Relaxed structures: P42/mnm SnO2(101) on C2/m AlNbO4(20-1)

2 cells of SnO2(101) on 2 of AlNbO4(20-1), with [11-1] along [010]; the film is strained by +4.3% and −2.4% in the plane and −0.5% along its normal. The learned potential PET-MAD placed the film on the substrate, for up to three pairs of terminations. DFT then relaxed up to 6 Å on each side of the interface, with the rest of the substrate held and the rest of the film rigid, and the same atoms of each slab alone.

The strained slab of P42/mnm SnO2(101) alone (56 O and 28 Sn atoms), relaxed in r2SCAN+rVV10:
84
Lattice="-7.5097 0 0 1.8774 -7.3836 0 0 0 30.72" pbc="T T F"
O -4.694 -6.509 6.621
O 0.78 -4.275 6.595
O -1.879 -2.817 6.62
O -3.913 -0.583 6.595
Sn -5.004 -4.714 7.478
Sn -1.014 -4.39 7.483
Sn -2.188 -1.022 7.478
Sn -5.707 -0.699 7.483
O -0.304 -6.381 8.184
O -2.942 -4.929 8.183
O -4.998 -2.689 8.184
O -0.126 -1.237 8.183
O -5.285 -5.434 9.341
O -2.469 -1.742 9.341
O -0.4 -3.956 9.352
O -5.093 -0.264 9.353
Sn 0.341 -5.778 10.076
Sn -3.369 -5.715 10.08
Sn -4.353 -2.086 10.076
Sn -0.553 -2.023 10.08
O -1.505 -6.059 10.895
O -3.565 -3.835 10.882
O -6.199 -2.368 10.895
O -0.749 -0.143 10.882
O -3.864 -6.54 11.914
O 1.001 -5.102 11.918
O -1.048 -2.848 11.914
O -3.693 -1.41 11.918
Sn -5.721 -6.885 12.718
Sn -1.966 -6.884 12.719
Sn -6.659 -3.193 12.719
Sn -2.905 -3.193 12.718
O -0.067 -7.229 13.523
O -2.117 -4.974 13.518
O -4.761 -3.537 13.523
O -6.811 -1.282 13.518
O -5.041 -6.256 14.56
O 0.42 -4.002 14.556
O -2.225 -2.564 14.56
O -4.274 -0.31 14.556
Sn -5.192 -4.347 15.361
Sn -1.437 -4.347 15.36
Sn -6.131 -0.655 15.36
Sn -2.376 -0.655 15.361
O -0.65 -6.128 16.16
O -3.293 -4.691 16.165
O -5.343 -2.437 16.16
O -0.477 -0.999 16.165
O -5.622 -5.156 17.199
O -0.758 -3.719 17.202
O -2.806 -1.464 17.199
O -5.452 -0.027 17.202
Sn -3.724 -5.501 18.003
Sn 0.03 -5.501 18.003
Sn -4.664 -1.809 18.003
Sn -0.908 -1.809 18.003
O 0.818 -7.282 18.803
O -1.826 -5.846 18.808
O -3.876 -3.591 18.803
O -6.519 -2.154 18.808
O -4.183 -6.327 19.823
O 0.694 -4.859 19.836
O -1.367 -2.636 19.823
O -4 -1.167 19.836
Sn -2.322 -6.669 20.646
Sn 1.478 -6.607 20.649
Sn 0.494 -2.977 20.646
Sn -3.216 -2.915 20.649
O -0.408 -6.954 21.376
O -2.475 -4.734 21.363
O -5.101 -3.262 21.376
O -7.169 -1.042 21.363
O -5.384 -6.006 22.538
O 0.069 -3.765 22.539
O -2.568 -2.314 22.538
O -4.624 -0.073 22.539
Sn -1.86 -4.307 23.242
Sn -5.377 -3.981 23.249
Sn -6.554 -0.615 23.242
Sn -2.561 -0.289 23.249
O -0.984 -5.873 24.108
O -3.654 -4.426 24.137
O -5.677 -2.181 24.108
O -0.838 -0.735 24.137
